Relaxed structures: amorphous Fe51B32Co17

A learned potential made each cell by melting and quenching, and DFT then relaxed it at 0 K.

A cell of the glass, with its volume free (B31Co17Fe50), relaxed in r2SCAN:
98
Lattice="9.7541 0 0 0 9.7541 0 0 0 9.7541" pbc="T T T"
Fe 7.396 4.826 0.092
B 7.83 2.751 0.176
Fe 8.837 8.832 0.316
Fe 1.717 2.267 0.586
Fe 1.675 7.589 0.65
Co 4.767 7.632 0.759
B 6.609 9.014 0.771
Fe 5.223 0.782 1.061
B 9.441 2.128 1.083
Fe 7.7 1.052 1.186
Co 3.875 2.903 1.34
Fe 2.969 9.675 1.396
Co 0.883 5.001 1.47
Co 5.485 5.071 1.603
Fe 7.091 7.027 1.582
Co 0.505 0.321 1.748
B 8.579 5.554 1.74
Fe 3.291 5.723 1.661
Fe 6.324 2.891 2.015
Co 8.496 3.603 1.983
Co 9.523 7.277 2.206
B 2.4 1.685 2.463
B 5.182 6.781 2.599
B 1.461 8.335 2.572
Co 5.32 8.977 2.684
B 1.628 6.412 2.776
Fe 7.761 8.941 2.812
B 6.418 1.021 2.881
Co 0.636 2.623 2.94
Fe 2.562 3.911 3.018
B 4.808 3.763 3.123
Fe 3.369 7.604 3.222
Fe 4.357 1.574 3.366
Fe 8.454 1.348 3.47
Fe 7.037 5.008 3.518
B 0.036 9.055 3.515
Fe 0.005 5.024 3.594
Fe 2.228 9.738 3.815
B 8.609 3.302 4.141
B 2.248 2.072 4.207
Fe 4.675 5.5 4.286
Fe 5.965 7.561 4.348
Fe 6.46 2.764 4.402
Fe 8.354 6.928 4.371
Co 1.001 7.471 4.425
Fe 6.409 0.376 4.817
Fe 2.286 5.381 4.831
Co 0.569 0.957 4.91
Co 4.198 9.414 4.878
Co 3.814 3.3 4.974
Fe 8.591 9.142 5.298
Fe 0.78 3.263 5.394
B 0.27 5.773 5.427
B 6.853 6.043 5.527
B 4.836 1.643 5.567
Fe 8.36 4.59 5.819
Fe 3.493 7.52 5.813
Co 8.37 1.915 6.063
Fe 5.852 4.259 6.148
B 5.297 6.437 6.192
B 1.496 6.719 6.224
Fe 2.707 1.217 6.265
B 2.535 3.687 6.399
Fe 1.244 8.886 6.423
Fe 6.672 8.087 6.537
B 6.306 1.896 6.553
B 7.186 0.362 6.709
B 0.491 1.282 6.934
Fe 3.62 5.298 6.96
Fe 9.077 6.944 6.988
Co 5.043 0.177 7.073
B 9.419 3.205 7.319
Fe 0.952 4.96 7.254
Fe 4.429 2.749 7.358
B 3.191 9.071 7.468
Fe 6.796 5.824 7.685
Fe 8.847 9.375 7.653
Fe 7.348 3.249 7.898
B 8.676 4.936 7.939
Fe 1.715 2.705 7.972
Fe 2.102 7.252 8.021
Fe 4.738 7.388 8.01
B 0.354 8.038 8.597
Fe 1.483 0.051 8.744
Co 6.788 0.756 8.698
Co 9.259 1.596 8.806
Fe 3.682 1.054 8.943
Fe 7.034 7.841 8.908
B 3.419 3.138 9.144
Fe 4.624 4.894 9.1
B 5.211 9.165 9.136
B 3.338 8.538 9.248
Fe 2.208 4.885 9.315
Fe 9.636 3.844 9.407
B 3.379 6.621 9.442
Fe 5.626 2.793 9.492
Fe 9.311 6.324 9.482
B 5.988 6.293 9.604

A cell of the glass, with its volume free (B33Co17Fe52), relaxed in r2SCAN:
102
Lattice="9.8803 0 0 0 9.8803 0 0 0 9.8803" pbc="T T T"
B 3.039 4.597 0.118
Co 2.725 6.722 0.112
B 8.503 8.009 0.092
Fe 7.397 6.271 0.161
Fe 6.197 1.404 0.306
B 4.005 1.464 0.515
Fe 2.172 2.81 0.737
Fe 9.141 4.194 0.669
Fe 4.887 5.384 0.662
Fe 6.367 8.578 0.745
Co 0.207 6.779 0.764
B 1.82 8.249 0.883
Co 9.811 9.337 0.898
Fe 2.2 0.286 1.213
Fe 0.028 1.886 1.543
B 7.779 2.519 1.477
Fe 4.002 7.841 1.76
Fe 7.749 0.359 1.898
Fe 4.373 3.313 1.862
B 8.26 5.752 1.941
Fe 2.337 5.045 2.006
Fe 4.992 0.348 2.067
Fe 6.69 4.324 2.108
B 3.407 1.541 2.237
B 0.794 3.73 2.225
Fe 6.286 6.671 2.375
Fe 8.448 7.889 2.397
Fe 1.639 7.668 2.726
B 6.364 8.769 2.84
Fe 0.214 5.687 2.862
Fe 8.853 3.583 3.15
B 8.637 1.6 3.225
Fe 6.423 2.139 3.233
Fe 1.826 2.167 3.269
Fe 4.099 5.833 3.301
Fe 0.34 9.873 3.3
Fe 2.99 9.671 3.439
B 3.277 3.92 3.607
B 5.097 7.647 3.698
B 5.11 3.958 3.87
Co 7.958 5.755 3.961
B 6.979 4.018 4.155
Fe 4.07 2.031 4.262
Fe 7.943 0.064 4.402
Fe 1.24 4.106 4.428
Fe 5.205 9.55 4.454
Fe 9.484 7.695 4.602
Fe 6.974 7.808 4.616
B 1.531 8.586 4.601
B 7.832 2.315 4.719
Co 1.683 6.427 4.733
Co 0.025 1.792 4.94
B 9.665 5.597 4.975
Fe 5.681 5.872 5.049
Fe 3.597 7.769 5.165
Fe 2.21 0.441 5.529
B 2.03 2.493 5.58
Co 8.653 3.915 5.601
Fe 3.437 4.646 5.572
B 0.007 9.687 5.593
Fe 6.1 1.416 5.699
Fe 5.977 3.645 5.809
B 6.623 9.418 6.036
B 0.557 3.236 6.295
Fe 7.973 6.065 6.488
B 2.571 6.388 6.57
Fe 1.128 8.142 6.624
Co 8.319 8.518 6.562
Fe 8.266 1.408 6.715
Fe 3.865 2.09 6.694
Co 0.799 5.346 6.726
B 4.414 6.318 6.688
Fe 5.978 7.655 6.86
Fe 4.546 9.736 6.88
B 4.519 3.897 7.287
B 7.475 4.004 7.263
Fe 0.785 1.264 7.384
B 2.532 9.576 7.397
Fe 2.142 3.382 7.719
Co 3.419 7.798 7.726
Co 6.226 2.47 7.888
Co 5.931 5.189 7.878
Fe 9.338 3.681 7.987
Co 6.603 0.014 8.086
Co 3.438 5.344 8.158
B 1.679 6.679 8.166
Fe 9.361 6.756 8.358
Fe 9.288 9.385 8.355
B 8.001 5.118 8.524
B 4.779 1.18 8.608
B 7.424 8.012 8.575
Co 2.705 1.226 8.773
Fe 5.262 7.156 9.035
Co 1.563 8.807 8.951
Fe 4.354 3.222 9.207
B 0.641 2.656 9.272
Co 1.171 4.937 9.3
Fe 8.569 1.706 9.372
B 0.784 0.919 9.59
Fe 4.085 9.253 9.613
Fe 6.906 3.75 9.704
B 7.804 9.663 9.758

A cell of the glass, with its volume free (B31Co17Fe50), relaxed in r2SCAN:
98
Lattice="9.7747 0 0 0 9.7747 0 0 0 9.7747" pbc="T T T"
Fe 1.662 6.8 0.002
B 6.074 1.432 0.14
Fe 5.69 3.569 0.171
Fe 9.226 5.275 0.251
B 0.085 3.295 0.475
Fe 7.923 7.32 0.618
B 1.67 0.558 0.664
Fe 3.893 0.717 0.672
Co 7.839 2.563 0.743
Fe 7.636 0.114 0.873
B 2.455 8.687 0.923
Fe 0.229 8.799 0.903
B 7.529 4.579 1.124
Fe 5.507 8.339 1.067
Fe 1.954 2.528 1.22
Co 5.916 5.904 1.158
Fe 1.587 4.946 1.491
Co 3.642 6.864 1.476
B 0.03 6.691 1.638
Fe 3.926 4.043 1.918
Fe 9.668 1.327 2.02
Fe 5.883 1.52 2.201
Fe 9.251 3.795 2.374
Co 1.613 7.473 2.441
Co 8.181 5.924 2.529
B 6.75 7.333 2.573
B 6.64 9.118 2.613
Fe 6.431 4.138 2.749
Fe 1.853 0.017 2.75
B 7.83 2.339 2.764
Fe 8.737 8.31 2.942
Fe 4.45 9.308 2.947
Co 3.325 1.844 2.995
Co 5.052 6.494 3.344
B 4.925 3.016 3.5
Fe 2.762 5.575 3.553
Fe 1.43 3.451 3.678
Co 7.527 0.565 3.906
B 4.578 4.68 3.868
Fe 0.449 5.902 3.86
B 6.86 6.075 3.989
B 9.515 0.196 4.144
B 6.791 2.526 4.118
Fe 3.268 7.812 4.382
B 3.167 0.353 4.452
Fe 9.105 2.224 4.512
Fe 8.15 4.361 4.492
Fe 6.238 8.333 4.584
Fe 5.116 1.409 4.655
Fe 0.77 8.289 4.67
Fe 1.418 1.25 4.888
Co 3.4 3.312 4.979
B 8.436 8.737 5.036
Co 8.357 6.751 5.145
B 4.44 9.328 5.226
Co 5.783 3.957 5.257
B 1.831 6.591 5.435
B 2.067 4.809 5.535
Co 3.918 5.702 5.614
Fe 6.234 6.248 6.114
B 9.059 3.467 6.168
Co 9.257 0.243 6.274
Fe 7.247 2.401 6.282
Fe 0.2 5.262 6.293
Co 3.35 1.309 6.411
Fe 2.324 8.942 6.385
B 5.04 2.552 6.456
B 7.757 4.68 6.468
Fe 5.789 0.415 6.602
Fe 1.335 3.056 6.6
Fe 4.641 7.961 6.738
Co 7.332 8.427 6.876
Fe 0.272 7.637 6.971
B 1.159 1.012 7.106
B 9.276 2.008 7.095
Fe 3.634 3.915 7.394
B 4.485 5.972 7.545
Fe 2.38 6.302 7.459
Fe 6.054 4.394 7.728
Fe 8.124 6.284 7.856
B 3.721 0.049 7.986
Fe 8.776 3.755 8.227
Fe 7.548 1.162 8.324
B 0.417 5.846 8.264
Co 4.834 1.999 8.376
Fe 2.463 1.708 8.639
Co 8.949 9.057 8.585
Fe 5.93 6.852 8.707
Fe 1.65 9.17 8.657
Fe 5.559 9.496 8.788
Fe 1.53 4.15 8.889
Fe 3.72 7.9 8.968
B 7.157 8.459 8.97
B 9.587 7.255 9.112
Fe 0.12 1.521 9.158
B 7.173 5.212 9.352
Fe 3.847 5.33 9.461
B 3.502 3.249 9.583

A cell of the glass, with its volume free (B33Co17Fe52), relaxed in r2SCAN:
102
Lattice="9.9331 0 0 0 9.9331 0 0 0 9.9331" pbc="T T T"
Fe 8.139 0.471 0.038
B 6.368 2.152 0.021
B 2.873 3.57 0.012
Fe 6.388 8.086 0.299
Co 5.552 0.4 0.393
B 5.548 4.865 0.437
Co 3.372 9.533 0.441
Fe 3.547 5.406 0.469
Fe 2.241 7.345 0.471
Co 0.935 0.755 0.579
Fe 0.725 3.425 0.641
B 9.044 4.904 0.717
B 5.416 6.45 1.04
Fe 0.292 8.391 1.093
Fe 2.864 1.822 1.151
B 9.262 1.85 1.173
B 8.179 8.686 1.225
Fe 4.945 3.145 1.373
Co 8.526 6.751 1.523
Fe 0.791 5.685 1.673
Co 7.145 1.972 1.807
Fe 7.032 4.735 1.814
Fe 4.129 7.866 2.126
Fe 2.583 3.966 2.345
B 2.814 6.128 2.26
Fe 6.652 9.553 2.288
Fe 8.93 3.447 2.39
Fe 9.228 0.178 2.494
B 1.766 7.496 2.484
Fe 2.081 9.659 2.636
Fe 4.643 1.01 2.693
Co 6.415 7.151 2.659
Fe 4.7 5.283 2.817
Fe 0.837 1.957 2.991
B 8.115 8.203 2.964
B 2.9 1.991 3.243
B 0.606 4.148 3.485
B 6.496 1.164 3.634
Fe 8.794 5.505 3.576
Fe 0.049 7.787 3.639
Fe 6.725 3.444 3.835
B 6.662 5.558 3.887
Co 1.644 5.799 3.867
B 5.173 6.888 4.205
Fe 5.2 9.081 4.229
Fe 4.304 3.282 4.346
Fe 2.91 7.86 4.295
B 9.363 1.238 4.426
Fe 7.866 9.661 4.486
Co 2 3.321 4.698
Co 2.995 0.605 4.752
B 7.631 1.814 4.752
Co 0.693 9.64 4.838
Fe 9.189 3.179 4.878
Fe 7.321 7.394 4.927
B 9.26 6.621 5.282
Co 5.551 1.406 5.446
Co 5.382 5.202 5.356
B 1.04 7.109 5.368
Fe 7.842 5.197 5.841
Fe 0.497 4.994 5.86
Fe 2.893 5.535 5.972
Co 4.657 7.566 6.038
Co 0.999 1.642 6.14
B 4.147 9.587 6.207
Co 8.569 1.044 6.373
Fe 7.019 3.085 6.443
Fe 3.304 2.206 6.513
Fe 9.234 8.361 6.452
Fe 2.137 8.548 6.463
Fe 6.435 9.356 6.463
B 1.811 3.67 6.794
B 1.303 6.6 6.999
B 4.666 5.867 7.051
B 4.771 0.828 7.32
B 5.166 2.562 7.258
B 6.252 5.106 7.255
Fe 9.543 3.21 7.518
Fe 6.964 7.304 7.47
Fe 9.232 5.864 7.821
B 8.159 9.663 7.815
B 7.779 4.377 7.902
Fe 3.707 4.173 7.958
Fe 0.238 0.236 8.122
Fe 2.736 0.292 8.057
Fe 6.666 1.309 8.102
Fe 3.155 6.942 8.135
Co 4.776 8.84 8.292
Fe 1.753 2.476 8.543
Co 0.814 7.666 8.521
Fe 1.505 5.08 8.606
B 6.724 9.247 8.646
Fe 6.028 3.733 8.814
Fe 5.293 6.186 8.853
Fe 4.253 1.953 9.069
Fe 8.54 8.052 9.157
B 9.761 1.946 9.313
Fe 7.474 5.711 9.519
B 1.591 9.155 9.475
Fe 8.221 3.211 9.741
B 9.81 6.409 9.84
B 4.29 7.608 9.928
